Relaxed structures from a DFT study of the etch step *HfF4 + *O + HF(g) + HF(g) → *HfF4-F + *O-H + HF(g) (HF splitting its H-F bond over HfF4 and O, with a second HF as the proton's relay) on fluorinated monoclinic HfO2(-111), with 18.3 F per nm²

They can include metastable forms and reference structures, such as a clean host or a free molecule. Learned potentials proposed many of the starting structures, and made any amorphous part.

A slab (F50H2Hf36O48), relaxed in r2SCAN+rVV10 with the first 48 atoms held:
136
Lattice="11.8704 0 0 -4.9449 11.0328 0 0 0 27.5" pbc="T T F"
F 9.338 1.95 6.002
F 3.736 5.632 6
F -1.868 9.308 6
F 6.496 1.331 6.55
F 0.893 5.012 6.549
F 7.156 8.689 6.55
F 2.478 2.904 6.79
F 8.741 6.584 6.793
F 3.136 10.257 6.793
F -0.059 2.375 6.91
F 6.208 6.051 6.912
F 0.603 9.726 6.913
F 7.902 3.656 7.112
F 2.297 7.333 7.113
F -3.308 11.009 7.113
F 10.588 0.273 7.436
F 4.982 3.952 7.436
F -0.624 7.63 7.437
O 4.238 0.622 7.831
Hf 9.644 2.478 7.787
O -1.368 4.301 7.831
Hf 4.039 6.155 7.787
O 4.898 7.978 7.832
Hf -1.566 9.832 7.786
Hf 6.326 0.195 8.047
Hf 0.721 3.875 8.045
Hf 6.986 7.552 8.046
Hf 3.796 2.488 8.232
Hf -1.809 6.166 8.234
Hf 4.457 9.844 8.233
F 8.348 0.873 8.5
F 2.743 4.551 8.499
F -2.862 8.229 8.502
Hf 0.484 0.349 8.714
Hf 6.749 4.027 8.713
Hf 1.143 7.705 8.713
F 1.806 2.053 8.871
O 5.873 2.157 8.941
F 8.072 5.729 8.873
O 0.267 5.835 8.941
F 2.467 9.407 8.875
O 6.533 9.512 8.942
O -0.677 2.062 9.205
O 5.588 5.74 9.205
O -0.017 9.419 9.206
O 8.494 3.226 9.455
O 2.889 6.904 9.455
O -2.716 10.583 9.456
O 3.811 2.913 10.189
O -1.79 6.586 10.167
O 4.471 10.279 10.167
O 6.596 0.216 10.492
O 1.009 3.88 10.505
O 7.262 7.555 10.463
O 0.214 0.258 10.815
O 6.476 3.928 10.819
O 0.872 7.6 10.814
Hf 5.489 1.985 11.127
Hf -0.098 5.646 11.092
Hf 6.161 9.328 11.08
O 4.867 7.776 11.23
O 4.209 0.421 11.292
Hf -0.284 2.316 11.304
O -1.396 4.098 11.264
Hf 5.973 5.991 11.28
Hf 0.37 9.67 11.297
O 9.636 1.686 11.543
Hf 8.533 3.469 11.514
O 4.031 5.365 11.54
Hf 2.926 7.153 11.496
O -1.578 9.037 11.526
Hf -2.684 10.821 11.511
Hf 8.345 0.129 11.715
Hf -2.864 7.488 11.7
Hf 2.762 3.798 11.764
O 1.777 1.842 12.004
O 8.022 5.534 11.981
O 2.413 9.208 11.977
O -3.977 9.254 12.316
O 7.253 1.909 12.354
O 1.651 5.576 12.359
O -1.176 6.544 12.625
O 5.092 10.203 12.629
O 4.424 2.86 12.712
O -0.239 2.584 13.348
O 6.012 6.293 13.331
O 0.399 9.896 13.354
O 8.903 3.739 13.613
O 3.35 7.447 13.562
O -2.342 11 13.605
O -3.233 7.321 13.838
F 0.15 0.062 13.929
O 2.364 3.61 13.925
F 6.414 3.793 13.925
F 0.83 7.406 13.916
O 3.039 10.955 13.851
Hf 1.493 1.744 14.088
Hf 7.763 5.459 14.068
Hf 2.149 9.112 14.093
F 5.549 1.193 14.325
F -0.135 4.93 14.31
F 6.178 8.6 14.326
Hf -1.176 6.985 14.568
Hf 5.1 10.647 14.569
Hf 7.564 1.91 14.742
Hf 4.479 3.307 14.708
Hf 1.897 5.59 14.706
Hf -3.662 9.298 14.718
O 9.655 1.492 14.895
O 4.001 5.218 14.87
Hf 4.855 7.022 14.94
O -1.599 8.85 14.986
Hf -0.734 10.667 15.033
Hf -1.393 3.323 15.05
F 3.312 1.704 15.258
F -2.378 5.531 15.375
F 3.956 9.144 15.389
F 0.353 2.144 15.695
F 6.59 5.835 15.669
F 1.013 9.503 15.697
F 2.638 7.133 15.819
F 8.423 3.355 15.933
F -2.926 10.773 15.912
F 6.012 2.808 15.966
F 0.099 6.625 16.026
F 6.396 10.257 16.029
F 7.505 0.71 16.221
F 7.993 8.151 16.219
F 1.635 4.569 16.26
F 4.516 0.141 16.826
F 3.844 3.477 16.848
F -1.052 3.871 16.822
F 4.979 7.25 16.893
H 3.894 4.304 17.405
H 4.425 6.21 17.743
F 4.028 5.434 18.18

A slab (F50H2Hf36O48), relaxed in r2SCAN+rVV10 with the first 48 atoms held:
136
Lattice="11.8704 0 0 -4.9449 11.0328 0 0 0 27.5" pbc="T T F"
F 9.338 1.95 6.002
F 3.736 5.632 6
F -1.868 9.308 6
F 6.496 1.331 6.55
F 0.893 5.012 6.549
F 7.156 8.689 6.55
F 2.478 2.904 6.79
F 8.741 6.584 6.793
F 3.136 10.257 6.793
F -0.059 2.375 6.91
F 6.208 6.051 6.912
F 0.603 9.726 6.913
F 7.902 3.656 7.112
F 2.297 7.333 7.113
F -3.308 11.009 7.113
F 10.588 0.273 7.436
F 4.982 3.952 7.436
F -0.624 7.63 7.437
O 4.238 0.622 7.831
Hf 9.644 2.478 7.787
O -1.368 4.301 7.831
Hf 4.039 6.155 7.787
O 4.898 7.978 7.832
Hf -1.566 9.832 7.786
Hf 6.326 0.195 8.047
Hf 0.721 3.875 8.045
Hf 6.986 7.552 8.046
Hf 3.796 2.488 8.232
Hf -1.809 6.166 8.234
Hf 4.457 9.844 8.233
F 8.348 0.873 8.5
F 2.743 4.551 8.499
F -2.862 8.229 8.502
Hf 0.484 0.349 8.714
Hf 6.749 4.027 8.713
Hf 1.143 7.705 8.713
F 1.806 2.053 8.871
O 5.873 2.157 8.941
F 8.072 5.729 8.873
O 0.267 5.835 8.941
F 2.467 9.407 8.875
O 6.533 9.512 8.942
O -0.677 2.062 9.205
O 5.588 5.74 9.205
O -0.017 9.419 9.206
O 8.494 3.226 9.455
O 2.889 6.904 9.455
O -2.716 10.583 9.456
O 3.812 2.912 10.186
O -1.793 6.586 10.174
O 4.474 10.274 10.166
O 6.597 0.207 10.484
O 1.008 3.889 10.508
O 7.264 7.555 10.481
O 0.212 0.253 10.817
O 6.473 3.929 10.82
O 0.878 7.604 10.817
Hf 5.498 1.978 11.12
Hf -0.117 5.661 11.111
Hf 6.169 9.325 11.085
O 4.865 7.778 11.248
O 4.211 0.419 11.282
Hf -0.286 2.325 11.301
O -1.401 4.1 11.266
Hf 5.979 5.993 11.295
Hf 0.367 9.668 11.288
O 9.644 1.686 11.548
Hf 8.529 3.466 11.515
O 4.024 5.362 11.539
Hf 2.935 7.157 11.491
O -1.582 9.039 11.505
Hf -2.683 10.815 11.507
Hf 8.349 0.133 11.708
Hf 2.767 3.787 11.742
Hf -2.845 7.481 11.731
O 1.765 1.847 11.989
O 8.034 5.522 11.98
O 2.422 9.209 11.981
O 7.253 1.904 12.33
O -3.972 9.249 12.334
O 1.644 5.584 12.365
O 5.082 10.2 12.626
O 4.426 2.84 12.705
O -1.147 6.567 12.655
O 6.018 6.29 13.331
O 0.384 9.866 13.344
O -0.228 2.642 13.353
O 8.885 3.709 13.63
O 3.263 7.385 13.597
O -2.333 11.025 13.58
O 3.031 10.973 13.845
F 0.134 0.085 13.9
O 2.38 3.601 13.917
F 6.425 3.752 13.934
O -3.246 7.298 13.863
Hf 1.497 1.734 14.066
Hf 7.739 5.45 14.062
Hf 2.136 9.124 14.076
F 0.816 7.378 14.18
F 5.564 1.185 14.34
F 6.146 8.591 14.311
F -0.122 5.012 14.417
Hf 2.045 5.61 14.561
Hf 5.09 10.638 14.562
Hf 4.494 3.27 14.699
Hf -1.228 6.98 14.674
Hf -3.694 9.297 14.726
Hf 7.589 1.911 14.76
O 4.074 5.176 14.819
O 9.691 1.495 14.869
O -1.64 8.884 14.945
Hf -1.376 3.341 15.043
Hf -0.748 10.665 15.029
Hf 4.872 7.017 15.059
F 3.299 1.689 15.251
F -2.418 5.453 15.386
F 3.908 9.155 15.36
F 0.381 2.146 15.686
F 6.585 5.793 15.682
F 1.026 9.566 15.691
F 2.795 7.017 15.898
F -2.969 10.807 15.878
F 5.991 2.811 15.997
F 8.477 3.296 15.989
F 6.413 10.248 16.002
F 7.546 0.716 16.239
F 1.57 4.767 16.203
F 8.014 8.14 16.221
F -0.333 6.816 16.352
F 4.452 0.12 16.836
F 5.215 7.515 16.841
F 3.723 3.5 16.859
F -0.93 3.813 16.854
H 2.855 3.356 17.291
H 0.851 3.432 17.61
F 1.598 3.013 18.006

A slab (F50H2Hf36O48), relaxed in r2SCAN+rVV10 with the first 48 atoms held:
136
Lattice="11.8704 0 0 -4.9449 11.0328 0 0 0 27.5" pbc="T T F"
F 9.338 1.95 6.002
F 3.736 5.632 6
F -1.868 9.308 6
F 6.496 1.331 6.55
F 0.893 5.012 6.549
F 7.156 8.689 6.55
F 2.478 2.904 6.79
F 8.741 6.584 6.793
F 3.136 10.257 6.793
F -0.059 2.375 6.91
F 6.208 6.051 6.912
F 0.603 9.726 6.913
F 7.902 3.656 7.112
F 2.297 7.333 7.113
F -3.308 11.009 7.113
F 10.588 0.273 7.436
F 4.982 3.952 7.436
F -0.624 7.63 7.437
O 4.238 0.622 7.831
Hf 9.644 2.478 7.787
O -1.368 4.301 7.831
Hf 4.039 6.155 7.787
O 4.898 7.978 7.832
Hf -1.566 9.832 7.786
Hf 6.326 0.195 8.047
Hf 0.721 3.875 8.045
Hf 6.986 7.552 8.046
Hf 3.796 2.488 8.232
Hf -1.809 6.166 8.234
Hf 4.457 9.844 8.233
F 8.348 0.873 8.5
F 2.743 4.551 8.499
F -2.862 8.229 8.502
Hf 0.484 0.349 8.714
Hf 6.749 4.027 8.713
Hf 1.143 7.705 8.713
F 1.806 2.053 8.871
O 5.873 2.157 8.941
F 8.072 5.729 8.873
O 0.267 5.835 8.941
F 2.467 9.407 8.875
O 6.533 9.512 8.942
O -0.677 2.062 9.205
O 5.588 5.74 9.205
O -0.017 9.419 9.206
O 8.494 3.226 9.455
O 2.889 6.904 9.455
O -2.716 10.583 9.456
O 3.812 2.91 10.187
O -1.794 6.586 10.174
O 4.475 10.273 10.165
O 6.598 0.207 10.485
O 1.009 3.889 10.51
O 7.262 7.557 10.482
O 0.213 0.256 10.818
O 6.472 3.929 10.82
O 0.877 7.601 10.816
Hf 5.499 1.979 11.121
Hf -0.121 5.659 11.111
Hf 6.17 9.327 11.086
O 4.213 0.419 11.284
Hf -0.282 2.324 11.309
O -1.4 4.1 11.264
Hf 5.977 5.992 11.296
O 4.863 7.778 11.252
Hf 0.365 9.667 11.286
O 9.645 1.687 11.55
Hf 8.531 3.469 11.515
O 4.022 5.36 11.543
Hf 2.935 7.154 11.486
O -1.584 9.041 11.505
Hf -2.684 10.821 11.51
Hf 8.353 0.132 11.705
Hf 2.766 3.779 11.745
Hf -2.847 7.485 11.73
O 1.771 1.846 12.001
O 8.03 5.527 11.977
O 2.424 9.202 11.979
O 7.256 1.904 12.333
O -3.973 9.255 12.335
O 1.642 5.581 12.369
O 5.085 10.2 12.626
O 4.427 2.844 12.704
O -1.15 6.564 12.658
O 6.013 6.294 13.332
O 0.378 9.854 13.341
O -0.214 2.648 13.353
O 8.887 3.72 13.619
O 3.247 7.364 13.604
O -2.337 11.024 13.584
O 3.031 10.962 13.833
F 0.127 0.09 13.909
O 2.383 3.606 13.928
F 6.422 3.765 13.915
O -3.248 7.309 13.856
Hf 1.49 1.739 14.095
Hf 7.742 5.453 14.059
Hf 2.13 9.122 14.07
F 0.811 7.378 14.172
F 5.565 1.171 14.315
F 6.145 8.594 14.313
F -0.112 5.019 14.431
Hf 2.04 5.611 14.541
Hf 5.082 10.641 14.566
Hf 7.594 1.906 14.736
Hf 4.509 3.276 14.699
Hf -1.23 6.991 14.674
Hf -3.696 9.309 14.717
O 4.065 5.18 14.83
O 9.691 1.499 14.856
O -1.646 8.893 14.957
Hf -0.746 10.673 15.023
Hf -1.382 3.351 15.061
Hf 4.872 7.018 15.052
F 3.319 1.698 15.253
F -2.43 5.476 15.378
F 3.905 9.137 15.351
F 0.376 2.187 15.704
F 6.58 5.791 15.678
F 1.028 9.567 15.686
F 2.766 6.998 15.908
F -2.999 10.84 15.866
F 6.031 2.771 15.963
F 8.452 3.308 15.96
F 6.39 10.249 16.012
F 7.571 0.696 16.211
F 1.562 4.756 16.23
F 8.004 8.153 16.215
F -0.321 6.824 16.349
F 4.439 0.101 16.838
F -1.045 3.859 16.848
F 5.189 7.482 16.849
F 3.884 3.462 16.86
H 3.451 4.073 17.523
H 2.018 5.031 17.687
F 2.715 4.894 18.332

A slab (F50H2Hf36O48), relaxed in r2SCAN+rVV10 with the first 48 atoms held:
136
Lattice="11.8704 0 0 -4.9449 11.0328 0 0 0 27.5" pbc="T T F"
F 9.338 1.95 6.002
F 3.736 5.632 6
F -1.868 9.308 6
F 6.496 1.331 6.55
F 0.893 5.012 6.549
F 7.156 8.689 6.55
F 2.478 2.904 6.79
F 8.741 6.584 6.793
F 3.136 10.257 6.793
F -0.059 2.375 6.91
F 6.208 6.051 6.912
F 0.603 9.726 6.913
F 7.902 3.656 7.112
F 2.297 7.333 7.113
F -3.308 11.009 7.113
F 10.588 0.273 7.436
F 4.982 3.952 7.436
F -0.624 7.63 7.437
O 4.238 0.622 7.831
Hf 9.644 2.478 7.787
O -1.368 4.301 7.831
Hf 4.039 6.155 7.787
O 4.898 7.978 7.832
Hf -1.566 9.832 7.786
Hf 6.326 0.195 8.047
Hf 0.721 3.875 8.045
Hf 6.986 7.552 8.046
Hf 3.796 2.488 8.232
Hf -1.809 6.166 8.234
Hf 4.457 9.844 8.233
F 8.348 0.873 8.5
F 2.743 4.551 8.499
F -2.862 8.229 8.502
Hf 0.484 0.349 8.714
Hf 6.749 4.027 8.713
Hf 1.143 7.705 8.713
F 1.806 2.053 8.871
O 5.873 2.157 8.941
F 8.072 5.729 8.873
O 0.267 5.835 8.941
F 2.467 9.407 8.875
O 6.533 9.512 8.942
O -0.677 2.062 9.205
O 5.588 5.74 9.205
O -0.017 9.419 9.206
O 8.494 3.226 9.455
O 2.889 6.904 9.455
O -2.716 10.583 9.456
O 3.811 2.913 10.19
O -1.791 6.586 10.167
O 4.471 10.279 10.167
O 6.596 0.215 10.492
O 1.009 3.88 10.505
O 7.261 7.555 10.462
O 0.213 0.258 10.815
O 6.476 3.928 10.82
O 0.872 7.6 10.814
Hf 5.49 1.985 11.128
Hf -0.098 5.647 11.092
Hf 6.161 9.328 11.08
O 4.867 7.776 11.23
O 4.21 0.42 11.292
Hf -0.284 2.316 11.304
O -1.396 4.098 11.264
Hf 5.973 5.991 11.28
Hf 0.37 9.67 11.297
O 9.636 1.686 11.543
Hf 8.533 3.469 11.514
O 4.031 5.365 11.54
Hf 2.926 7.152 11.496
O -1.578 9.037 11.525
Hf -2.684 10.82 11.51
Hf 8.345 0.129 11.715
Hf -2.865 7.488 11.7
Hf 2.762 3.798 11.763
O 1.776 1.842 12.004
O 8.022 5.534 11.981
O 2.413 9.208 11.978
O -3.977 9.253 12.314
O 7.254 1.909 12.353
O 1.651 5.576 12.358
O -1.177 6.544 12.625
O 5.091 10.204 12.63
O 4.425 2.861 12.713
O -0.239 2.583 13.349
O 6.012 6.291 13.332
O 0.397 9.893 13.355
O 8.906 3.741 13.611
O 3.351 7.447 13.561
O -2.341 11 13.604
O -3.234 7.321 13.839
F 0.15 0.06 13.932
O 2.363 3.609 13.926
F 6.415 3.791 13.928
F 0.83 7.405 13.918
O 3.037 10.954 13.853
Hf 1.494 1.742 14.088
Hf 7.763 5.457 14.068
Hf 2.149 9.11 14.093
F 5.549 1.192 14.325
F -0.136 4.93 14.311
F 6.178 8.599 14.329
Hf -1.177 6.984 14.568
Hf 5.099 10.646 14.57
Hf 7.562 1.906 14.747
Hf 4.478 3.307 14.708
Hf 1.897 5.588 14.706
Hf -3.663 9.295 14.722
O 9.653 1.491 14.896
O 4 5.217 14.87
Hf 4.855 7.02 14.941
Hf -1.393 3.322 15.049
O -1.601 8.848 14.987
Hf -0.735 10.666 15.031
F 3.312 1.703 15.258
F -2.379 5.531 15.376
F 3.956 9.142 15.39
F 0.354 2.144 15.695
F 6.591 5.836 15.669
F 1.012 9.502 15.696
F 2.636 7.133 15.818
F 8.421 3.357 15.93
F -2.928 10.773 15.911
F 6.009 2.804 15.968
F 0.095 6.625 16.028
F 6.39 10.258 16.034
F 7.504 0.708 16.226
F 7.988 8.151 16.224
F 1.632 4.57 16.261
F 4.514 0.14 16.825
F 3.839 3.478 16.847
F -1.054 3.867 16.822
F 4.973 7.241 16.895
H 3.862 4.309 17.399
H 4.389 6.215 17.738
F 3.97 5.446 18.169

A slab (F49HHf36O48), relaxed in r2SCAN+rVV10 with the first 48 atoms held:
134
Lattice="11.8704 0 0 -4.9449 11.0328 0 0 0 27.5" pbc="T T F"
F 9.338 1.95 6.002
F 3.736 5.632 6
F -1.868 9.308 6
F 6.496 1.331 6.55
F 0.893 5.012 6.549
F 7.156 8.689 6.55
F 2.478 2.904 6.79
F 8.741 6.584 6.793
F 3.136 10.257 6.793
F -0.059 2.375 6.91
F 6.208 6.051 6.912
F 0.603 9.726 6.913
F 7.902 3.656 7.112
F 2.297 7.333 7.113
F -3.308 11.009 7.113
F 10.588 0.273 7.436
F 4.982 3.952 7.436
F -0.624 7.63 7.437
O 4.238 0.622 7.831
Hf 9.644 2.478 7.787
O -1.368 4.301 7.831
Hf 4.039 6.155 7.787
O 4.898 7.978 7.832
Hf -1.566 9.832 7.786
Hf 6.326 0.195 8.047
Hf 0.721 3.875 8.045
Hf 6.986 7.552 8.046
Hf 3.796 2.488 8.232
Hf -1.809 6.166 8.234
Hf 4.457 9.844 8.233
F 8.348 0.873 8.5
F 2.743 4.551 8.499
F -2.862 8.229 8.502
Hf 0.484 0.349 8.714
Hf 6.749 4.027 8.713
Hf 1.143 7.705 8.713
F 1.806 2.053 8.871
O 5.873 2.157 8.941
F 8.072 5.729 8.873
O 0.267 5.835 8.941
F 2.467 9.407 8.875
O 6.533 9.512 8.942
O -0.677 2.062 9.205
O 5.588 5.74 9.205
O -0.017 9.419 9.206
O 8.494 3.226 9.455
O 2.889 6.904 9.455
O -2.716 10.583 9.456
O 3.814 2.913 10.191
O -1.789 6.597 10.158
O 4.464 10.271 10.168
O 6.602 0.202 10.515
O 1.008 3.882 10.498
O 7.252 7.553 10.453
O 0.217 0.268 10.813
O 6.475 3.925 10.822
O 0.875 7.605 10.814
Hf -0.101 5.642 11.082
Hf 6.164 9.332 11.071
Hf 5.482 1.99 11.151
O -1.404 4.099 11.244
O 4.212 0.415 11.29
Hf -0.283 2.326 11.295
Hf 5.972 5.989 11.275
O 4.872 7.777 11.27
Hf 0.38 9.666 11.315
O 9.638 1.685 11.548
Hf 8.532 3.464 11.512
O 4.031 5.365 11.53
Hf 2.924 7.149 11.496
O -1.567 9.038 11.544
Hf -2.679 10.826 11.51
Hf 8.342 0.125 11.729
Hf -2.867 7.494 11.683
Hf 2.784 3.802 11.772
O 1.785 1.858 11.998
O 8.012 5.54 11.971
O 2.437 9.177 12.026
O 1.637 5.579 12.345
O -3.972 9.263 12.289
O 7.259 1.911 12.368
O -1.208 6.52 12.606
O 5.107 10.22 12.618
O 4.423 2.852 12.723
O -0.211 2.652 13.334
O 5.975 6.228 13.345
O 0.432 9.94 13.368
O 8.901 3.746 13.615
O 3.324 7.305 13.603
O -2.36 11 13.602
O -3.254 7.329 13.818
F 0.769 7.45 13.842
F 0.165 0.118 13.908
O 3.052 10.944 13.862
O 2.428 3.686 13.953
F 6.422 3.784 13.99
Hf 1.514 1.802 14.059
Hf 7.762 5.456 14.051
Hf 2.151 9.079 14.143
F 6.224 8.622 14.246
F -0.126 4.972 14.302
F 5.559 1.235 14.364
Hf -1.219 6.99 14.541
Hf 5.126 10.68 14.541
Hf 1.863 5.694 14.663
Hf -3.643 9.332 14.705
O 9.706 1.519 14.845
Hf 7.615 1.901 14.761
Hf 4.534 3.223 14.826
O -1.594 8.858 14.944
Hf 4.947 7.116 14.956
Hf -0.731 10.666 15.039
Hf -1.366 3.357 15.055
F 3.302 1.647 15.208
O 4.007 5.288 15.209
F 4.014 9.135 15.324
F -2.392 5.529 15.369
F 0.381 2.178 15.678
F 6.641 5.899 15.671
F 0.999 9.542 15.712
F 2.444 7.343 15.759
F -2.88 10.739 15.944
F 6.131 2.761 16.03
F 8.511 3.324 15.963
F 0.052 6.675 15.998
F 6.435 10.24 15.984
F 7.629 0.672 16.224
H 3.886 5.03 16.171
F 8.015 8.162 16.191
F 1.663 4.725 16.259
F 3.875 3.472 16.655
F 4.548 0.2 16.809
F -0.982 3.933 16.806
F 4.974 7.323 16.832
